Relaxed structures from a DFT study of interstitial Cu at the Σ7 (321)[-111] symmetric tilt grain boundary in diamond-cubic Si

They can include metastable forms and reference structures, such as a clean host or a free molecule. Learned potentials proposed many of the starting structures, and made any amorphous part.

A periodic cell (CuSi252, charge +1), relaxed in r2SCAN:
253
Lattice="12.5729 -5.8805 0 3.1432 11.7609 0 0 0 30.6674" pbc="T T T"
Si 6.675 -1.772 0.155
Si 3.533 4.109 0.155
Si 12.962 4.109 0.154
Si 5.876 0.253 0.951
Si 2.733 6.133 0.951
Si 12.163 6.134 0.951
Si 3.555 0.429 1.089
Si 12.985 0.429 1.089
Si 9.842 6.31 1.089
Si 13.009 -3.332 1.227
Si 9.865 2.548 1.228
Si 6.723 8.428 1.229
Si 2.771 2.525 1.682
Si 12.2 2.526 1.681
Si 9.058 8.406 1.683
Si 9.788 -1.374 2.035
Si 6.646 4.507 2.035
Si 3.502 10.387 2.034
Si 12.12 -1.381 2.203
Si 8.978 4.5 2.204
Si 5.834 10.38 2.204
Si 12.251 -5.076 2.725
Si 9.107 0.804 2.727
Si 5.965 6.685 2.728
Si 6.782 0.822 2.986
Si 3.641 6.703 2.985
Si 13.07 6.704 2.986
Si 9.041 -2.964 3.612
Si 5.898 2.916 3.611
Si 2.753 8.796 3.608
Si 6.694 -2.932 3.806
Si 3.552 2.948 3.804
Si 12.98 2.949 3.804
Si 3.553 -0.886 4.364
Si 12.982 -0.886 4.363
Si 5.923 -0.825 4.437
Si 9.839 4.996 4.365
Si 2.779 5.055 4.435
Si 12.209 5.056 4.436
Si 0.432 1.226 4.986
Si 9.856 1.222 4.99
Si 6.718 7.102 4.99
Si 2.771 1.205 5.147
Si 12.195 1.204 5.141
Si 9.056 7.086 5.149
Si 12.214 -2.573 5.796
Si 9.854 -2.53 5.78
Si 9.072 3.306 5.797
Si 6.712 3.351 5.779
Si 3.571 9.231 5.775
Si 5.93 9.185 5.796
Si 9.063 -0.438 6.506
Si 5.924 5.444 6.506
Si 15.349 5.443 6.495
Si 6.704 -0.415 6.597
Si 3.566 5.466 6.592
Si 12.991 5.47 6.596
Si 9.058 -4.182 7.267
Si 3.569 1.644 7.317
Si 12.984 1.642 7.312
Si 5.924 1.698 7.269
Si 9.846 7.523 7.321
Si 2.763 7.574 7.25
Si 5.924 -2.117 8.021
Si 12.999 -2.149 7.982
Si 9.85 3.732 7.984
Si 2.78 3.765 8.013
Si 12.203 3.761 8.007
Si 6.712 9.607 7.982
Si 2.802 -0.061 8.749
Si 12.204 -0.062 8.737
Si 0.447 -0.003 8.688
Si 9.845 -0.047 8.72
Si 6.706 5.837 8.719
Si 9.068 5.82 8.75
Si 9.843 -3.757 9.436
Si 12.201 -3.817 9.432
Si 6.707 2.118 9.442
Si 9.068 2.05 9.426
Si 5.923 7.932 9.431
Si 3.561 7.993 9.416
Si 6.701 -1.681 10.2
Si 9.05 -1.686 10.249
Si 3.582 4.151 10.193
Si 12.977 4.211 10.186
Si 2.773 10.114 10.196
Si 5.928 4.193 10.252
Si 12.993 0.341 10.921
Si 3.586 0.353 10.931
Si 5.945 0.459 10.906
Si 9.864 6.237 10.927
Si 2.798 6.29 10.868
Si 12.222 6.349 10.903
Si 12.98 -3.424 11.604
Si 2.776 2.447 11.597
Si 9.808 2.459 11.612
Si 12.189 2.461 11.586
Si 6.701 8.334 11.6
Si 9.071 8.341 11.585
Cu 14.743 2.558 11.841
Si 5.888 10.411 12.346
Si 12.151 -1.348 12.355
Si 9.017 4.548 12.356
Si 9.826 -1.272 12.479
Si 6.69 4.608 12.487
Si 3.565 10.501 12.502
Si 6.728 0.925 13.086
Si 3.603 6.803 13.117
Si 13.01 6.813 13.08
Si 12.22 -5.018 13.177
Si 9.087 0.851 13.182
Si 5.962 6.742 13.174
Si 6.847 -3.001 13.686
Si 3.711 2.882 13.687
Si 13.141 2.893 13.721
Si 9.129 -2.9 14.063
Si 5.993 2.977 14.065
Si 2.897 8.876 14.148
Si 5.905 -0.945 14.184
Si 2.745 4.93 14.181
Si 12.189 4.95 14.182
Si 3.635 -1.656 14.464
Si 13.053 -1.664 14.466
Si 9.925 4.22 14.464
Si 13.015 -3.969 15.175
Si 9.875 1.915 15.171
Si 6.727 7.802 15.174
Si 2.752 1.775 15.492
Si 12.183 1.751 15.504
Si 9.037 7.653 15.493
Si 3.548 -0.251 16.293
Si 12.983 -0.268 16.303
Si 9.833 5.627 16.291
Si 5.87 -0.429 16.427
Si 2.732 5.45 16.425
Si 12.156 5.458 16.427
Si 8.988 -2.547 16.574
Si 5.849 3.334 16.574
Si 2.687 9.218 16.656
Si 6.651 -2.526 17.025
Si 3.513 3.354 17.026
Si 12.922 3.356 17.029
Si 12.207 -4.501 17.384
Si 9.068 1.373 17.379
Si 5.927 7.255 17.381
Si 6.735 1.379 17.546
Si 9.876 -4.498 17.552
Si 3.596 7.248 17.562
Si 9.745 -0.805 18.075
Si 6.605 5.076 18.074
Si 3.467 10.976 18.103
Si 2.649 -0.819 18.332
Si 12.07 -0.823 18.338
Si 8.931 5.059 18.329
Si 12.958 -2.915 18.962
Si 9.808 2.964 18.96
Si 6.672 8.846 18.959
Si 9.019 8.813 19.15
Si 2.732 2.934 19.15
Si 12.152 2.93 19.157
Si 5.876 0.887 19.71
Si 2.729 6.762 19.721
Si 12.158 6.768 19.712
Si 3.507 0.828 19.784
Si 12.932 0.825 19.785
Si 9.789 6.706 19.783
Si 8.995 -1.222 20.338
Si 5.853 4.659 20.338
Si 15.28 4.66 20.355
Si 6.656 -1.205 20.494
Si 3.514 4.671 20.499
Si 12.941 4.677 20.494
Si 9.783 -3.305 21.145
Si 12.143 -3.35 21.13
Si 8.999 2.53 21.129
Si 6.64 2.575 21.145
Si 5.859 8.411 21.127
Si 3.499 8.454 21.148
Si 0.362 0.442 21.862
Si 2.721 0.414 21.943
Si 9.789 0.438 21.854
Si 12.148 0.414 21.945
Si 6.647 6.319 21.854
Si 9.005 6.294 21.942
Si 12.939 -1.695 22.614
Si 9.795 4.185 22.614
Si 6.653 10.065 22.614
Si 5.865 -1.643 22.666
Si 2.722 4.236 22.669
Si 12.15 4.237 22.667
Si 9 -3.73 23.33
Si 5.857 2.15 23.33
Si 2.713 8.03 23.332
Si 3.503 2.115 23.365
Si 12.933 2.117 23.364
Si 9.789 7.997 23.363
Si 9.005 0.043 24.066
Si 6.644 0.063 24.092
Si 3.501 5.943 24.093
Si 5.862 5.923 24.066
Si 12.93 5.944 24.091
Si 15.291 5.924 24.071
Si 9.794 -2.051 24.769
Si 12.152 -2.122 24.784
Si 6.65 3.829 24.768
Si 9.008 3.758 24.783
Si 5.866 9.639 24.783
Si 3.508 9.71 24.77
Si 2.724 1.68 25.544
Si 12.153 1.681 25.543
Si 9.01 7.562 25.542
Si 12.947 -4.193 25.591
Si 9.804 1.686 25.588
Si 6.661 7.567 25.588
Si 3.487 -0.46 26.241
Si 12.917 -0.459 26.24
Si 9.773 5.421 26.24
Si 5.845 -0.357 26.268
Si 2.701 5.523 26.269
Si 12.131 5.523 26.268
Si 6.649 -2.459 26.92
Si 9.018 -2.457 26.941
Si 3.506 3.422 26.921
Si 5.876 3.424 26.94
Si 12.935 3.422 26.92
Si 2.732 9.304 26.941
Si 9.839 -4.538 27.681
Si 6.696 1.343 27.681
Si 3.553 7.223 27.682
Si 12.164 -4.61 27.819
Si 9.021 1.27 27.817
Si 5.878 7.151 27.817
Si 2.694 -0.922 28.419
Si 12.124 -0.921 28.419
Si 8.981 4.959 28.419
Si 9.766 -0.855 28.508
Si 6.623 5.026 28.507
Si 3.48 10.906 28.508
Si 2.575 3.003 29.017
Si 12.005 3.003 29.017
Si 8.862 8.883 29.017
Si 12.866 -2.974 29.389
Si 9.722 2.906 29.389
Si 6.579 8.786 29.389
Si 3.52 0.947 29.514
Si 12.95 0.948 29.513
Si 9.807 6.828 29.514
Si 5.79 1.658 29.791
Si 2.647 7.539 29.791
Si 12.077 7.539 29.791
Si 8.984 -1.918 30.498
Si 5.841 3.962 30.498
Si 2.697 9.843 30.498

A periodic cell (CuSi252, charge +1), relaxed in r2SCAN:
253
Lattice="12.5729 -5.8805 0 3.1432 11.7609 0 0 0 30.6674" pbc="T T T"
Si 6.673 -1.73 0.116
Si 3.53 4.151 0.116
Si 12.96 4.151 0.117
Si 5.875 0.294 0.913
Si 2.732 6.175 0.913
Si 12.161 6.175 0.914
Si 3.553 0.47 1.049
Si 12.983 0.47 1.05
Si 9.839 6.351 1.049
Si 13.007 -3.291 1.192
Si 9.864 2.589 1.193
Si 6.721 8.469 1.192
Si 2.77 2.566 1.644
Si 12.2 2.567 1.645
Si 9.056 8.447 1.644
Si 9.787 -1.333 1.998
Si 6.644 4.548 1.998
Si 3.501 10.428 1.997
Si 12.119 -1.339 2.166
Si 8.976 4.542 2.166
Si 5.832 10.421 2.165
Si 12.249 -5.035 2.689
Si 9.106 0.845 2.691
Si 5.963 6.725 2.691
Si 6.781 0.864 2.948
Si 3.638 6.744 2.948
Si 13.068 6.745 2.948
Si 9.039 -2.923 3.574
Si 5.896 2.957 3.574
Si 2.753 8.838 3.573
Si 6.693 -2.891 3.767
Si 3.55 2.989 3.767
Si 12.979 2.99 3.768
Si 3.551 -0.845 4.326
Si 12.981 -0.844 4.327
Si 9.838 5.037 4.327
Si 5.921 -0.784 4.399
Si 2.778 5.096 4.398
Si 12.207 5.097 4.399
Si 0.429 1.265 4.95
Si 9.859 1.264 4.953
Si 6.716 7.144 4.953
Si 2.768 1.245 5.107
Si 12.197 1.247 5.109
Si 9.055 7.127 5.11
Si 9.853 -2.489 5.742
Si 6.71 3.392 5.742
Si 3.568 9.273 5.74
Si 12.213 -2.533 5.758
Si 9.07 3.347 5.758
Si 5.928 9.228 5.759
Si 9.064 -0.397 6.468
Si 5.921 5.484 6.468
Si 15.35 5.485 6.463
Si 6.705 -0.372 6.557
Si 3.563 5.508 6.556
Si 12.992 5.509 6.557
Si 9.058 -4.143 7.229
Si 5.915 1.737 7.227
Si 2.772 7.617 7.225
Si 3.56 1.682 7.278
Si 12.99 1.685 7.281
Si 9.846 7.565 7.282
Si 12.997 -2.108 7.944
Si 9.854 3.773 7.944
Si 6.712 9.653 7.944
Si 5.922 -2.074 7.978
Si 2.778 3.802 7.973
Si 12.208 3.806 7.977
Si 0.421 0.003 8.673
Si 2.782 -0.021 8.707
Si 9.849 -0.002 8.68
Si 12.209 -0.022 8.705
Si 6.706 5.879 8.68
Si 9.067 5.859 8.707
Si 12.204 -3.786 9.384
Si 9.846 -3.716 9.399
Si 9.059 2.093 9.38
Si 6.702 2.164 9.396
Si 3.561 8.044 9.393
Si 5.919 7.974 9.382
Si 6.702 -1.639 10.158
Si 9.051 -1.644 10.204
Si 3.559 4.234 10.151
Si 5.908 4.235 10.202
Si 12.987 4.243 10.156
Si 2.763 10.118 10.188
Si 2.793 6.373 10.84
Si 3.584 0.401 10.883
Si 13.009 0.397 10.882
Si 5.942 0.502 10.857
Si 9.866 6.28 10.884
Si 12.224 6.382 10.857
Si 2.777 2.501 11.539
Si 12.198 2.499 11.527
Si 9.065 8.382 11.537
Si 12.98 -3.381 11.557
Si 9.83 2.497 11.553
Si 6.695 8.379 11.554
Si 12.159 -1.3 12.299
Si 9.016 4.579 12.297
Si 5.88 10.462 12.296
Si 9.834 -1.229 12.434
Si 6.691 4.65 12.432
Si 3.554 10.548 12.407
Si 6.732 0.964 13.038
Si 3.597 6.82 13.013
Si 13.016 6.846 13.037
Si 12.23 -4.981 13.125
Si 9.092 0.897 13.127
Si 5.953 6.776 13.123
Si 6.848 -2.958 13.636
Si 3.706 2.92 13.638
Si 13.121 2.918 13.627
Si 2.836 8.88 13.92
Si 9.131 -2.862 14.009
Si 5.99 3.017 14.007
Si 5.904 -0.902 14.137
Si 2.761 4.975 14.138
Si 12.186 4.978 14.135
Si 3.632 -1.612 14.411
Si 13.063 -1.617 14.41
Si 9.918 4.266 14.409
Si 13.014 -3.921 15.118
Si 9.876 1.963 15.119
Si 6.728 7.844 15.116
Si 2.749 1.818 15.447
Si 12.189 1.802 15.441
Si 9.037 7.699 15.445
Si 3.547 -0.208 16.242
Si 12.971 -0.22 16.246
Si 9.832 5.67 16.238
Si 5.869 -0.386 16.38
Si 2.713 5.492 16.384
Si 12.156 5.516 16.377
Si 2.754 9.294 16.412
Si 8.987 -2.499 16.518
Si 5.85 3.377 16.515
Si 12.951 3.418 16.938
Si 6.652 -2.481 16.977
Si 3.516 3.401 16.975
Si 12.201 -4.453 17.326
Si 9.066 1.412 17.319
Si 5.941 7.303 17.328
Si 9.873 -4.446 17.505
Si 6.732 1.425 17.498
Si 3.608 7.307 17.471
Si 9.74 -0.763 18.029
Si 6.601 5.116 18.021
Si 3.476 11.008 17.997
Si 2.654 -0.785 18.285
Si 12.065 -0.785 18.28
Si 8.928 5.112 18.276
Cu 14.651 3.023 18.717
Si 12.957 -2.875 18.913
Si 9.788 3.008 18.897
Si 6.677 8.885 18.913
Si 2.731 2.963 19.092
Si 12.141 2.978 19.111
Si 9.025 8.858 19.103
Si 3.509 0.863 19.738
Si 5.879 0.928 19.66
Si 12.917 0.853 19.75
Si 9.786 6.748 19.74
Si 2.738 6.758 19.69
Si 12.156 6.818 19.663
Si 8.993 -1.179 20.293
Si 5.869 4.699 20.289
Si 15.284 4.732 20.342
Si 6.655 -1.163 20.452
Si 3.534 4.67 20.462
Si 12.927 4.73 20.471
Si 9.779 -3.262 21.105
Si 12.139 -3.298 21.08
Si 6.645 2.613 21.098
Si 9.008 2.573 21.081
Si 3.498 8.485 21.122
Si 5.862 8.453 21.078
Si 0.384 0.515 21.84
Si 9.785 0.477 21.812
Si 6.644 6.36 21.813
Si 2.738 0.456 21.9
Si 12.141 0.456 21.915
Si 9.004 6.339 21.9
Si 12.937 -1.655 22.577
Si 5.864 -1.601 22.623
Si 9.787 4.228 22.574
Si 2.719 4.278 22.633
Si 12.14 4.278 22.642
Si 6.651 10.102 22.575
Si 8.997 -3.686 23.291
Si 3.509 2.159 23.327
Si 5.863 2.193 23.287
Si 12.923 2.158 23.333
Si 9.787 8.039 23.324
Si 2.701 8.069 23.305
Si 9.001 0.085 24.026
Si 5.862 5.966 24.026
Si 15.287 5.963 24.036
Si 6.64 0.104 24.052
Si 3.501 5.983 24.057
Si 12.926 5.989 24.056
Si 12.149 -2.08 24.746
Si 9.791 -2.009 24.73
Si 9.006 3.8 24.745
Si 6.648 3.872 24.731
Si 5.865 9.679 24.744
Si 3.508 9.75 24.733
Si 2.724 1.722 25.505
Si 12.147 1.722 25.512
Si 9.009 7.604 25.503
Si 12.948 -4.15 25.553
Si 9.798 1.727 25.552
Si 6.66 7.608 25.551
Si 3.485 -0.419 26.203
Si 12.914 -0.418 26.205
Si 5.843 -0.315 26.229
Si 9.771 5.464 26.202
Si 2.699 5.565 26.233
Si 12.129 5.566 26.233
Si 6.646 -2.417 26.882
Si 9.016 -2.414 26.903
Si 3.504 3.463 26.883
Si 5.873 3.465 26.902
Si 12.932 3.464 26.884
Si 2.729 9.345 26.904
Si 9.838 -4.494 27.644
Si 6.693 1.385 27.643
Si 3.552 7.265 27.644
Si 12.162 -4.569 27.781
Si 9.017 1.312 27.781
Si 5.876 7.192 27.78
Si 2.692 -0.881 28.381
Si 12.121 -0.881 28.382
Si 8.979 5 28.38
Si 9.763 -0.813 28.471
Si 6.621 5.067 28.47
Si 3.478 10.947 28.47
Si 2.572 3.044 28.979
Si 12.002 3.044 28.98
Si 8.859 8.925 28.978
Si 12.863 -2.933 29.354
Si 9.719 2.948 29.353
Si 6.577 8.828 29.352
Si 3.518 0.989 29.474
Si 12.948 0.989 29.474
Si 9.805 6.87 29.474
Si 5.788 1.7 29.754
Si 2.644 7.58 29.754
Si 12.075 7.581 29.754
Si 8.981 -1.877 30.462
Si 5.839 4.004 30.461
Si 2.695 9.884 30.461

A periodic cell (CuSi252, charge +1), relaxed in r2SCAN:
253
Lattice="12.5729 -5.8805 0 3.1432 11.7609 0 0 0 30.6674" pbc="T T T"
Si 6.713 -1.694 0.169
Si 3.568 4.187 0.171
Si 12.998 4.186 0.17
Si 5.913 0.329 0.965
Si 2.77 6.211 0.967
Si 12.2 6.21 0.966
Si 3.592 0.507 1.104
Si 13.022 0.506 1.103
Si 9.879 6.386 1.103
Si 13.046 -3.256 1.245
Si 9.903 2.622 1.243
Si 6.76 8.508 1.243
Si 2.808 2.603 1.698
Si 12.239 2.602 1.697
Si 9.095 8.482 1.694
Si 9.827 -1.298 2.05
Si 6.683 4.585 2.047
Si 3.54 10.464 2.05
Si 12.158 -1.304 2.219
Si 9.015 4.574 2.215
Si 5.871 10.459 2.219
Si 12.289 -5 2.742
Si 9.146 0.88 2.741
Si 6.002 6.764 2.735
Si 6.822 0.9 2.997
Si 3.679 6.781 3
Si 13.108 6.78 3
Si 9.08 -2.888 3.625
Si 5.935 2.993 3.62
Si 2.793 8.873 3.625
Si 6.735 -2.855 3.814
Si 3.589 3.026 3.82
Si 13.02 3.024 3.818
Si 3.592 -0.808 4.378
Si 13.022 -0.809 4.378
Si 5.961 -0.749 4.445
Si 9.879 5.068 4.372
Si 12.248 5.131 4.448
Si 2.818 5.133 4.45
Si 0.469 1.299 5.003
Si 9.9 1.298 5.002
Si 6.758 7.185 4.992
Si 9.097 7.159 5.148
Si 2.807 1.282 5.16
Si 12.239 1.282 5.16
Si 9.897 -2.454 5.791
Si 12.255 -2.498 5.809
Si 6.752 3.428 5.783
Si 9.111 3.381 5.805
Si 3.609 9.307 5.792
Si 5.969 9.264 5.809
Si 9.106 -0.362 6.516
Si 5.961 5.524 6.498
Si 15.392 5.518 6.517
Si 6.747 -0.34 6.601
Si 3.604 5.545 6.607
Si 13.035 5.541 6.606
Si 9.108 -4.11 7.277
Si 3.599 1.719 7.331
Si 13.032 1.719 7.331
Si 5.954 1.77 7.261
Si 9.896 7.595 7.314
Si 2.814 7.654 7.278
Si 5.965 -2.052 8.01
Si 13.04 -2.073 7.993
Si 2.817 3.84 8.025
Si 9.897 3.806 7.989
Si 12.251 3.84 8.027
Si 6.754 9.689 7.994
Si 0.462 0.03 8.729
Si 9.893 0.031 8.728
Si 6.75 5.928 8.7
Si 9.111 5.897 8.74
Si 2.82 0.014 8.758
Si 12.253 0.014 8.757
Si 12.265 -3.753 9.44
Si 9.906 -3.684 9.445
Si 9.098 2.127 9.425
Si 6.741 2.195 9.426
Si 5.959 8.011 9.432
Si 3.601 8.08 9.447
Si 6.751 -1.63 10.183
Si 9.1 -1.619 10.246
Si 3.592 4.276 10.205
Si 5.938 4.278 10.193
Si 13.032 4.274 10.206
Si 2.807 10.151 10.257
Si 5.971 0.503 10.847
Si 3.617 0.425 10.938
Si 13.051 0.431 10.934
Si 9.924 6.331 10.907
Si 2.835 6.418 10.904
Si 12.279 6.418 10.903
Si 13.045 -3.355 11.617
Si 2.853 2.537 11.613
Si 9.878 2.531 11.599
Si 12.245 2.535 11.583
Si 6.733 8.413 11.607
Si 9.104 8.417 11.588
Si 12.219 -1.277 12.349
Si 9.054 4.632 12.291
Si 2.765 -1.272 12.359
Si 6.73 4.718 12.393
Si 9.894 -1.221 12.474
Si 3.578 10.561 12.492
Si 6.784 0.925 13.003
Si 9.133 0.898 13.138
Si 3.618 6.887 13.084
Si 13.055 6.885 13.089
Si 12.28 -4.951 13.188
Si 5.977 6.815 13.175
Si 6.886 -2.93 13.691
Si 3.79 2.97 13.729
Si 13.141 2.952 13.693
Si 6.113 3.008 13.902
Si 9.169 -2.828 14.067
Si 2.859 8.932 14.07
Si 5.937 -0.875 14.192
Si 2.819 5.021 14.197
Si 12.229 5.019 14.207
Si 9.922 4.328 14.423
Si 3.665 -1.586 14.474
Si 13.122 -1.582 14.463
Si 13.07 -3.885 15.179
Si 9.839 1.956 15.157
Si 6.753 7.866 15.183
Cu 7.86 3.488 15.433
Si 2.813 1.843 15.511
Si 12.175 1.875 15.513
Si 9.06 7.741 15.503
Si 3.587 -0.187 16.311
Si 12.984 -0.169 16.287
Si 9.824 5.709 16.318
Si 5.906 -0.341 16.433
Si 2.744 5.561 16.431
Si 12.153 5.521 16.453
Si 9.022 -2.471 16.579
Si 2.725 9.294 16.584
Si 5.894 3.443 16.779
Si 6.688 -2.441 17.037
Si 3.524 3.459 17.031
Si 12.959 3.436 17.05
Si 12.243 -4.431 17.381
Si 9.09 1.439 17.425
Si 5.948 7.347 17.403
Si 9.902 -4.426 17.554
Si 6.76 1.429 17.626
Si 3.615 7.349 17.573
Si 9.784 -0.746 18.095
Si 3.488 11.036 18.087
Si 6.637 5.21 18.206
Si 2.672 -0.741 18.347
Si 12.111 -0.745 18.338
Si 8.964 5.146 18.381
Si 12.991 -2.84 18.965
Si 9.847 3.044 18.986
Si 6.702 8.931 18.981
Si 2.771 3.017 19.169
Si 12.192 3.012 19.176
Si 9.051 8.898 19.163
Si 12.204 6.85 19.728
Si 2.759 6.851 19.734
Si 3.528 0.904 19.804
Si 5.895 0.948 19.777
Si 12.963 0.901 19.799
Si 9.838 6.8 19.812
Si 9.029 -1.145 20.362
Si 5.872 4.749 20.431
Si 15.316 4.739 20.355
Si 6.691 -1.141 20.53
Si 3.534 4.761 20.525
Si 12.977 4.756 20.515
Si 12.186 -3.268 21.142
Si 9.826 -3.226 21.163
Si 9.032 2.608 21.154
Si 6.672 2.653 21.185
Si 3.529 8.538 21.166
Si 5.889 8.495 21.15
Si 0.392 0.518 21.873
Si 9.824 0.515 21.876
Si 6.684 6.416 21.909
Si 2.748 0.496 21.965
Si 12.182 0.492 21.96
Si 9.043 6.376 21.967
Si 3.542 -1.613 22.636
Si 12.97 -1.616 22.635
Si 9.831 4.265 22.635
Si 5.897 -1.571 22.698
Si 2.749 4.319 22.695
Si 12.186 4.317 22.686
Si 9.038 -3.652 23.349
Si 3.535 2.197 23.386
Si 5.889 2.227 23.365
Si 12.966 2.195 23.38
Si 2.747 8.112 23.35
Si 9.828 8.073 23.392
Si 6.678 0.139 24.118
Si 9.039 0.12 24.087
Si 3.534 6.026 24.115
Si 5.895 6.009 24.109
Si 12.965 6.022 24.112
Si 15.325 6.003 24.085
Si 9.828 -1.973 24.789
Si 12.185 -2.044 24.803
Si 9.043 3.837 24.804
Si 6.686 3.91 24.796
Si 5.899 9.719 24.805
Si 3.541 9.79 24.788
Si 12.981 -4.115 25.608
Si 2.757 1.76 25.564
Si 9.839 1.765 25.607
Si 12.188 1.759 25.56
Si 9.046 7.637 25.568
Si 6.697 7.652 25.621
Si 3.521 -0.379 26.261
Si 12.951 -0.381 26.259
Si 5.879 -0.281 26.292
Si 9.809 5.497 26.262
Si 2.735 5.603 26.29
Si 12.166 5.601 26.288
Si 6.685 -2.382 26.941
Si 3.54 3.501 26.939
Si 12.97 3.499 26.937
Si 9.054 -2.38 26.96
Si 5.91 3.502 26.964
Si 2.767 9.383 26.959
Si 9.875 -4.46 27.699
Si 6.732 1.421 27.7
Si 3.588 7.303 27.7
Si 12.199 -4.532 27.836
Si 9.056 1.347 27.835
Si 5.912 7.231 27.844
Si 2.729 -0.843 28.438
Si 12.159 -0.845 28.436
Si 9.016 5.034 28.439
Si 9.802 -0.777 28.525
Si 6.659 5.105 28.528
Si 3.515 10.984 28.526
Si 2.61 3.081 29.034
Si 12.04 3.08 29.033
Si 8.896 8.959 29.035
Si 12.9 -2.897 29.407
Si 9.758 2.981 29.407
Si 6.614 8.867 29.411
Si 3.556 1.027 29.53
Si 12.986 1.025 29.529
Si 9.843 6.905 29.529
Si 8.969 -4.145 29.808
Si 5.826 1.736 29.809
Si 2.682 7.618 29.809
Si 9.021 -1.841 30.514
Si 5.876 4.039 30.515
Si 2.733 9.921 30.515
